Relaxed structures from a DFT study of W on Mo's site at the 1/2⟨111⟩ edge dislocation in Mo (Im-3m)

They can include metastable forms and reference structures, such as a clean host or a free molecule. Learned potentials proposed many of the starting structures, and made any amorphous part.

The defect in the dipole's cell (Mo608W), relaxed in PBEsol with the first 431 atoms held:
609
Lattice="39.4671 0 0 0.48 30.9928 -2.5555 0 0 7.6665" pbc="T T T"
Mo 0.737 15.525 -1.279
Mo 19.166 15.548 -1.276
Mo 3.352 15.666 -1.283
Mo 16.553 15.688 -1.271
Mo 5.978 15.79 -1.285
Mo 13.926 15.808 -1.269
Mo 8.623 15.868 -1.281
Mo 11.278 15.875 -1.274
Mo 24.531 19.795 -1.278
Mo 21.933 19.953 -1.27
Mo 19.305 20.083 -1.265
Mo 16.651 20.191 -1.264
Mo 5.921 20.255 -1.288
Mo 8.605 20.305 -1.281
Mo 11.294 20.31 -1.274
Mo 13.979 20.27 -1.267
Mo 22.265 24.427 -1.293
Mo 19.516 24.539 -1.283
Mo 16.776 24.633 -1.279
Mo 5.853 24.684 -1.278
Mo 8.585 24.732 -1.278
Mo 11.314 24.739 -1.277
Mo 14.043 24.704 -1.277
Mo 22.545 28.731 -1.287
Mo 19.711 28.874 -1.284
Mo 16.897 29.002 -1.282
Mo 5.782 29.067 -1.276
Mo 8.563 29.141 -1.276
Mo 14.105 29.103 -1.283
Mo 11.332 29.156 -1.281
Mo 7.921 9.15 -0.061
Mo 17.433 0.123 -0.001
Mo 6.193 0.287 -0.003
Mo 14.602 0.259 -0.001
Mo 8.998 0.365 -0.001
Mo 11.792 0.355 -0.001
Mo 26 4.092 0.002
Mo 23.237 4.174 0.003
Mo 0.342 4.321 -0.009
Mo 20.457 4.281 0.006
Mo 3.151 4.448 -0.015
Mo 17.654 4.41 0.012
Mo 6.005 4.602 -0.018
Mo 14.806 4.567 0.015
Mo 11.882 4.737 0
Mo 8.942 4.756 -0.001
Mo 26.061 8.509 -0.007
Mo 28.769 8.474 -0.003
Mo 31.477 8.481 0.001
Mo 34.185 8.527 0.005
Mo 23.36 8.578 -0.009
Mo 36.887 8.604 0.007
Mo 20.668 8.673 -0.008
Mo 39.581 8.703 0.005
Mo 2.783 8.817 0
Mo 17.996 8.785 -0.003
Mo 15.368 8.926 0.015
Mo 5.402 8.957 -0.021
Mo 10.372 9.237 0.008
Mo 28.786 12.909 -0.006
Mo 31.459 12.915 0.003
Mo 26.12 12.958 -0.013
Mo 34.122 12.977 0.009
Mo 23.472 13.054 -0.015
Mo 36.768 13.08 0.011
Mo 20.845 13.179 -0.012
Mo 39.395 13.207 0.009
Mo 2.541 13.349 0.006
Mo 18.233 13.32 -0.008
Mo 5.145 13.5 0.004
Mo 15.631 13.474 -0.004
Mo 7.76 13.626 0.002
Mo 13.021 13.609 -0.001
Mo 10.391 13.67 0
Mo 26.179 17.43 0
Mo 23.573 17.577 0.002
Mo 20.969 17.727 0.007
Mo 2.426 17.883 -0.013
Mo 18.353 17.864 0.012
Mo 5.066 17.995 -0.012
Mo 15.719 17.981 0.014
Mo 7.724 18.072 -0.007
Mo 10.396 18.096 0.002
Mo 13.065 18.064 0.01
Mo 23.836 22.123 -0.01
Mo 21.19 22.253 0.002
Mo 15.813 22.448 0.007
Mo 18.508 22.36 0.006
Mo 4.986 22.452 -0.007
Mo 7.693 22.509 -0.004
Mo 10.401 22.529 0.001
Mo 13.109 22.507 0.004
Mo 21.483 26.634 -0.013
Mo 18.688 26.756 -0.007
Mo 7.657 26.924 0.001
Mo 10.407 26.95 0
Mo 13.156 26.926 -0.003
Mo 15.914 26.857 -0.004
Mo 21.696 30.924 -0.001
Mo 12.836 9.119 0.058
Mo 4.847 6.682 1.25
Mo 7.726 6.818 1.226
Mo 22.242 2.038 1.281
Mo 19.421 2.17 1.283
Mo 16.58 2.319 1.285
Mo 5.179 2.408 1.269
Mo 8.033 2.543 1.271
Mo 13.721 2.477 1.281
Mo 10.875 2.571 1.279
Mo 25.12 6.316 1.276
Mo 27.85 6.268 1.276
Mo 30.578 6.262 1.276
Mo 33.309 6.298 1.277
Mo 22.385 6.396 1.278
Mo 36.044 6.367 1.277
Mo 19.643 6.496 1.283
Mo 38.785 6.46 1.275
Mo 2.066 6.567 1.267
Mo 16.886 6.612 1.296
Mo 14.068 6.742 1.31
Mo 11.056 6.852 1.3
Mo 27.882 10.699 1.27
Mo 30.571 10.69 1.277
Mo 33.258 10.725 1.284
Mo 22.534 10.842 1.262
Mo 25.2 10.752 1.264
Mo 35.934 10.801 1.29
Mo 38.594 10.906 1.29
Mo 1.764 11.03 1.288
Mo 19.887 10.957 1.265
Mo 17.268 11.093 1.27
Mo 4.369 11.178 1.281
Mo 14.681 11.264 1.281
Mo 6.945 11.353 1.271
Mo 12.107 11.42 1.286
Mo 9.524 11.462 1.274
Mo 27.909 15.14 1.27
Mo 30.563 15.122 1.277
Mo 25.268 15.227 1.267
Mo 33.215 15.18 1.283
Mo 35.846 15.293 1.283
Mo 22.646 15.356 1.27
Mo 38.463 15.43 1.279
Mo 20.036 15.499 1.276
Mo 1.608 15.573 1.275
Mo 17.425 15.642 1.284
Mo 4.225 15.71 1.271
Mo 6.857 15.822 1.271
Mo 14.804 15.772 1.287
Mo 9.509 15.879 1.276
Mo 12.163 15.86 1.284
Mo 25.39 19.734 1.272
Mo 22.803 19.905 1.283
Mo 20.184 20.042 1.288
Mo 4.138 20.201 1.263
Mo 14.872 20.248 1.29
Mo 17.538 20.157 1.291
Mo 6.814 20.276 1.27
Mo 9.502 20.311 1.276
Mo 12.19 20.302 1.284
Mo 23.188 24.387 1.257
Mo 20.43 24.503 1.27
Mo 17.689 24.604 1.276
Mo 6.765 24.704 1.276
Mo 9.495 24.739 1.278
Mo 12.223 24.732 1.278
Mo 14.953 24.684 1.278
Mo 20.653 28.828 1.27
Mo 17.833 28.961 1.272
Mo 6.712 29.097 1.28
Mo 12.255 29.145 1.275
Mo 15.033 29.074 1.272
Mo 9.486 29.154 1.278
Mo 1.275 4.361 2.545
Mo 4.096 4.495 2.539
Mo 6.971 4.659 2.537
Mo 26.964 8.493 2.55
Mo 21.564 8.639 2.547
Mo 24.26 8.552 2.547
Mo 6.254 9.014 2.521
Mo 8.748 9.203 2.507
Mo 27.007 12.936 2.544
Mo 24.353 13.019 2.54
Mo 21.718 13.135 2.542
Mo 19.102 13.271 2.546
Mo 3.303 17.923 2.542
Mo 5.95 18.025 2.544
Mo 5.887 22.475 2.549
Mo 22.421 26.589 2.541
Mo 19.617 26.718 2.547
Mo 18.378 0.075 2.554
Mo 4.312 0.206 2.554
Mo 15.544 0.216 2.554
Mo 7.13 0.321 2.553
Mo 12.727 0.331 2.556
Mo 9.93 0.373 2.554
Mo 24.16 4.143 2.558
Mo 26.917 4.074 2.557
Mo 21.386 4.243 2.561
Mo 18.592 4.365 2.566
Mo 15.761 4.51 2.57
Mo 12.871 4.684 2.567
Mo 9.923 4.78 2.555
Mo 29.671 8.472 2.554
Mo 32.38 8.492 2.558
Mo 35.087 8.55 2.561
Mo 37.787 8.635 2.562
Mo 1.008 8.739 2.56
Mo 18.882 8.746 2.551
Mo 3.665 8.86 2.552
Mo 16.235 8.876 2.562
Mo 13.665 9.045 2.599
Mo 11.18 9.222 2.593
Mo 29.677 12.905 2.552
Mo 32.348 12.93 2.561
Mo 35.006 13.008 2.566
Mo 37.646 13.12 2.566
Mo 0.801 13.253 2.564
Mo 3.409 13.399 2.561
Mo 16.498 13.422 2.551
Mo 6.015 13.547 2.559
Mo 13.892 13.569 2.553
Mo 8.635 13.652 2.557
Mo 11.269 13.661 2.556
Mo 27.051 17.39 2.555
Mo 24.44 17.525 2.557
Mo 21.838 17.679 2.562
Mo 19.227 17.82 2.566
Mo 16.6 17.945 2.569
Mo 13.952 18.041 2.567
Mo 8.614 18.086 2.55
Mo 11.287 18.092 2.56
Mo 22.076 22.214 2.556
Mo 19.405 22.326 2.561
Mo 16.712 22.421 2.562
Mo 8.596 22.52 2.553
Mo 11.304 22.526 2.557
Mo 14.012 22.491 2.56
Mo 16.837 26.826 2.55
Mo 5.819 26.882 2.557
Mo 8.574 26.938 2.556
Mo 11.323 26.948 2.554
Mo 14.074 26.907 2.552
Mo 22.642 30.876 2.555
Mo 23.177 1.997 3.836
Mo 20.364 2.124 3.837
Mo 3.277 2.308 3.824
Mo 17.53 2.267 3.84
Mo 14.674 2.425 3.839
Mo 6.132 2.458 3.825
Mo 8.98 2.568 3.826
Mo 11.822 2.555 3.837
Mo 26.031 6.296 3.831
Mo 28.759 6.262 3.831
Mo 31.488 6.269 3.831
Mo 34.22 6.318 3.832
Mo 23.297 6.366 3.832
Mo 36.957 6.397 3.832
Mo 0.233 6.494 3.828
Mo 20.558 6.461 3.835
Mo 2.987 6.605 3.816
Mo 17.809 6.572 3.845
Mo 5.788 6.724 3.801
Mo 8.73 6.847 3.791
Mo 26.093 10.73 3.821
Mo 28.778 10.691 3.827
Mo 31.467 10.697 3.834
Mo 34.152 10.747 3.842
Mo 23.421 10.809 3.817
Mo 36.823 10.834 3.845
Mo 20.767 10.916 3.819
Mo 39.476 10.945 3.845
Mo 18.138 11.045 3.824
Mo 2.636 11.076 3.842
Mo 5.231 11.236 3.833
Mo 15.54 11.203 3.832
Mo 7.805 11.399 3.826
Mo 12.967 11.376 3.841
Mo 10.387 11.468 3.835
Mo 28.794 15.125 3.827
Mo 31.449 15.134 3.834
Mo 26.146 15.192 3.822
Mo 34.094 15.213 3.839
Mo 23.518 15.311 3.824
Mo 36.719 15.337 3.837
Mo 20.905 15.451 3.829
Mo 39.334 15.478 3.833
Mo 2.48 15.62 3.828
Mo 18.296 15.595 3.837
Mo 15.679 15.732 3.841
Mo 5.101 15.752 3.825
Mo 7.739 15.848 3.828
Mo 13.045 15.837 3.841
Mo 10.394 15.881 3.835
Mo 23.668 19.852 3.836
Mo 21.06 19.999 3.843
Mo 18.423 20.121 3.846
Mo 5.028 20.23 3.821
Mo 15.762 20.221 3.846
Mo 7.709 20.293 3.827
Mo 10.398 20.313 3.834
Mo 13.085 20.288 3.841
Mo 21.346 24.466 3.824
Mo 18.602 24.572 3.83
Mo 7.675 24.72 3.832
Mo 10.405 24.741 3.833
Mo 13.133 24.72 3.833
Mo 15.864 24.66 3.832
Mo 21.598 28.781 3.825
Mo 18.771 28.919 3.827
Mo 15.964 29.04 3.828
Mo 7.638 29.122 3.835
Mo 13.179 29.128 3.829
Mo 10.409 29.159 3.832
Mo 15.018 6.695 3.86
Mo 12.106 6.833 3.881
Mo 19.324 0.027 5.11
Mo 5.254 0.248 5.109
Mo 16.488 0.17 5.109
Mo 8.065 0.348 5.109
Mo 13.663 0.298 5.111
Mo 10.86 0.369 5.109
Mo 25.081 4.116 5.113
Mo 22.313 4.207 5.115
Mo 19.526 4.322 5.119
Mo 2.211 4.403 5.099
Mo 5.047 4.546 5.093
Mo 16.71 4.458 5.126
Mo 13.843 4.626 5.127
Mo 7.948 4.712 5.099
Mo 10.895 4.772 5.108
Mo 25.16 8.528 5.103
Mo 27.866 8.482 5.106
Mo 30.574 8.474 5.11
Mo 33.283 8.508 5.114
Mo 22.462 8.607 5.102
Mo 35.988 8.576 5.117
Mo 19.774 8.708 5.104
Mo 38.685 8.668 5.117
Mo 1.898 8.776 5.114
Mo 17.114 8.829 5.112
Mo 4.54 8.907 5.101
Mo 14.512 8.981 5.139
Mo 7.095 9.082 5.061
Mo 9.574 9.234 5.087
Mo 27.895 12.919 5.101
Mo 30.568 12.907 5.111
Mo 25.235 12.986 5.096
Mo 33.236 12.951 5.118
Mo 35.888 13.042 5.121
Mo 22.594 13.093 5.096
Mo 19.972 13.224 5.099
Mo 38.521 13.163 5.121
Mo 1.672 13.3 5.119
Mo 4.277 13.45 5.115
Mo 17.365 13.37 5.104
Mo 14.762 13.523 5.107
Mo 6.886 13.59 5.114
Mo 12.146 13.64 5.111
Mo 9.513 13.667 5.112
Mo 27.925 17.359 5.11
Mo 25.309 17.476 5.113
Mo 22.706 17.628 5.115
Mo 1.55 17.84 5.099
Mo 20.099 17.774 5.12
Mo 17.478 17.906 5.124
Mo 4.184 17.96 5.098
Mo 14.837 18.013 5.123
Mo 6.836 18.051 5.101
Mo 9.504 18.094 5.109
Mo 12.177 18.081 5.118
Mo 22.958 22.17 5.108
Mo 20.299 22.291 5.116
Mo 17.611 22.392 5.118
Mo 6.79 22.494 5.105
Mo 9.499 22.527 5.11
Mo 12.207 22.519 5.113
Mo 14.913 22.471 5.117
Mo 20.548 26.677 5.101
Mo 17.761 26.792 5.105
Mo 6.739 26.905 5.112
Mo 9.491 26.947 5.111
Mo 12.239 26.94 5.108
Mo 14.993 26.884 5.107
Mo 23.587 30.829 5.11
Mo 20.75 30.972 5.11
Mo 12.011 9.179 5.168
Mo 6.746 6.771 6.35
Mo 24.11 1.959 6.391
Mo 21.304 2.08 6.392
Mo 18.477 2.218 6.394
Mo 4.227 2.357 6.38
Mo 15.628 2.372 6.396
Mo 7.084 2.505 6.384
Mo 12.77 2.521 6.391
Mo 9.927 2.575 6.386
Mo 24.209 6.34 6.387
Mo 26.94 6.28 6.386
Mo 29.668 6.26 6.387
Mo 32.398 6.281 6.387
Mo 35.132 6.341 6.387
Mo 21.472 6.427 6.389
Mo 37.871 6.428 6.387
Mo 1.149 6.53 6.381
Mo 18.727 6.533 6.397
Mo 3.913 6.644 6.367
Mo 15.956 6.653 6.412
Mo 13.098 6.794 6.433
Mo 9.837 6.851 6.375
Mo 26.987 10.712 6.378
Mo 29.674 10.688 6.385
Mo 32.363 10.709 6.392
Mo 24.31 10.779 6.374
Mo 35.044 10.772 6.399
Mo 21.649 10.878 6.373
Mo 37.71 10.868 6.401
Mo 0.888 10.987 6.401
Mo 19.011 11 6.377
Mo 3.505 11.125 6.396
Mo 16.403 11.146 6.383
Mo 6.089 11.297 6.385
Mo 13.826 11.325 6.396
Mo 8.665 11.438 6.381
Mo 11.248 11.452 6.396
Mo 29.678 15.119 6.385
Mo 27.026 15.163 6.379
Mo 32.332 15.154 6.392
Mo 24.392 15.267 6.378
Mo 34.971 15.251 6.394
Mo 21.775 15.403 6.383
Mo 37.592 15.383 6.391
Mo 29.684 19.532 -1.281
Mo 27.104 19.622 -1.288
Mo 32.265 19.603 -1.271
Mo 34.839 19.767 -1.28
Mo 37.435 19.927 -1.289
Mo 0.596 20.058 -1.292
Mo 3.249 20.169 -1.292
Mo 27.975 24.166 -1.326
Mo 25.058 24.304 -1.307
Mo 37.087 24.397 -1.264
Mo 39.84 24.508 -1.275
Mo 3.116 24.605 -1.279
Mo 28.254 28.444 -1.283
Mo 31.095 28.435 -1.273
Mo 33.944 28.548 -1.273
Mo 25.401 28.573 -1.285
Mo 36.798 28.696 -1.271
Mo 39.632 28.833 -1.273
Mo 2.982 28.958 -1.276
Mo 31.348 24.155 -1.235
Mo 34.287 24.276 -1.248
Mo 0.536 0.028 -0.001
Mo 3.369 0.162 -0.002
Mo 28.75 4.053 0
Mo 31.499 4.064 -0.003
Mo 34.255 4.121 -0.003
Mo 37.025 4.212 -0.005
Mo 28.803 17.339 -0.002
Mo 31.436 17.349 -0.003
Mo 34.056 17.455 -0.006
Mo 36.662 17.604 -0.007
Mo 39.271 17.75 -0.011
Mo 28.889 21.776 -0.038
Mo 31.321 21.801 0.05
Mo 26.404 21.953 -0.046
Mo 33.815 21.988 0.032
Mo 36.407 22.141 0.002
Mo 39.064 22.263 -0.007
Mo 2.286 22.367 -0.008
Mo 30.155 26.221 -0.003
Mo 27.207 26.314 -0.013
Mo 33.106 26.345 0.014
Mo 24.314 26.488 -0.017
Mo 35.979 26.509 0.016
Mo 38.799 26.641 0.009
Mo 2.123 26.756 0.004
Mo 4.898 26.854 0.002
Mo 30.145 30.628 0
Mo 27.348 30.668 -0.002
Mo 32.944 30.683 0.001
Mo 24.531 30.782 -0.001
Mo 35.764 30.8 -0.001
Mo 38.595 30.931 -0.001
Mo 26.008 24.257 1.242
Mo 30.587 1.848 1.276
Mo 25.041 1.926 1.281
Mo 27.819 1.855 1.279
Mo 33.362 1.906 1.274
Mo 36.158 2.007 1.274
Mo 38.969 2.127 1.272
Mo 2.33 2.26 1.269
Mo 30.546 19.539 1.28
Mo 27.963 19.579 1.267
Mo 33.125 19.65 1.283
Mo 35.702 19.824 1.272
Mo 38.308 19.972 1.265
Mo 1.478 20.097 1.263
Mo 29.03 24.149 1.254
Mo 32.355 24.185 1.327
Mo 35.229 24.317 1.302
Mo 38.008 24.434 1.286
Mo 1.288 24.542 1.279
Mo 4.029 24.635 1.277
Mo 29.2 28.429 1.274
Mo 26.356 28.521 1.272
Mo 32.043 28.46 1.283
Mo 34.897 28.599 1.283
Mo 23.495 28.679 1.269
Mo 37.746 28.744 1.283
Mo 1.106 28.876 1.281
Mo 3.917 28.997 1.279
Mo 37.951 4.246 2.55
Mo 34.926 17.503 2.549
Mo 37.531 17.654 2.547
Mo 0.676 17.796 2.544
Mo 29.694 21.763 2.548
Mo 27.233 21.879 2.495
Mo 24.703 22.072 2.537
Mo 0.491 22.299 2.548
Mo 3.185 22.398 2.547
Mo 25.27 26.431 2.538
Mo 1.481 0.072 2.554
Mo 29.666 4.051 2.554
Mo 32.417 4.078 2.552
Mo 35.177 4.149 2.552
Mo 29.68 17.331 2.553
Mo 32.312 17.376 2.552
Mo 32.148 21.851 2.615
Mo 34.668 22.043 2.574
Mo 37.289 22.185 2.554
Mo 31.14 26.246 2.555
Mo 28.197 26.261 2.554
W 34.07 26.401 2.572
Mo 36.923 26.556 2.569
Mo 39.731 26.681 2.562
Mo 3.05 26.791 2.558
Mo 28.282 30.645 2.554
Mo 31.075 30.637 2.555
Mo 25.473 30.74 2.554
Mo 33.881 30.719 2.557
Mo 36.707 30.842 2.555
Mo 39.539 30.976 2.555
Mo 28.742 1.845 3.834
Mo 25.969 1.896 3.836
Mo 31.51 1.861 3.83
Mo 34.292 1.936 3.83
Mo 37.093 2.045 3.829
Mo 0.443 2.17 3.827
Mo 28.822 19.547 3.825
Mo 31.406 19.564 3.838
Mo 26.245 19.673 3.825
Mo 33.981 19.706 3.836
Mo 36.566 19.878 3.825
Mo 39.184 20.016 3.82
Mo 2.362 20.134 3.819
Mo 30.25 24.147 3.849
Mo 26.98 24.205 3.786
Mo 24.119 24.346 3.808
Mo 38.925 24.473 3.839
Mo 2.202 24.574 3.833
Mo 4.942 24.661 3.832
Mo 30.148 28.427 3.835
Mo 27.306 28.478 3.828
Mo 32.991 28.503 3.838
Mo 24.448 28.626 3.825
Mo 35.847 28.646 3.84
Mo 38.69 28.789 3.839
Mo 2.044 28.917 3.836
Mo 4.851 29.033 3.835
Mo 33.33 24.225 3.874
Mo 36.16 24.359 3.853
Mo 2.425 0.117 5.109
Mo 27.834 4.061 5.111
Mo 30.582 4.055 5.109
Mo 33.335 4.097 5.108
Mo 36.1 4.179 5.107
Mo 38.879 4.283 5.104
Mo 30.558 17.334 5.109
Mo 33.185 17.412 5.106
Mo 35.795 17.553 5.105
Mo 38.4 17.703 5.101
Mo 28.058 21.819 5.053
Mo 30.494 21.768 5.135
Mo 25.558 22.017 5.08
Mo 35.531 22.095 5.12
Mo 38.173 22.227 5.106
Mo 1.388 22.334 5.103
Mo 4.085 22.426 5.103
Mo 29.182 26.228 5.112
Mo 32.13 26.29 5.119
Mo 26.234 26.372 5.094
Mo 23.365 26.54 5.095
Mo 35.028 26.457 5.128
Mo 37.863 26.599 5.123
Mo 1.195 26.72 5.116
Mo 3.974 26.823 5.113
Mo 29.214 30.631 5.111
Mo 26.411 30.701 5.109
Mo 32.008 30.656 5.113
Mo 34.821 30.757 5.111
Mo 37.65 30.885 5.11
Mo 32.973 21.919 5.16
Mo 29.664 1.842 6.388
Mo 26.895 1.872 6.391
Mo 32.435 1.881 6.386
Mo 35.224 1.97 6.385
Mo 38.03 2.085 6.384
Mo 1.386 2.214 6.381
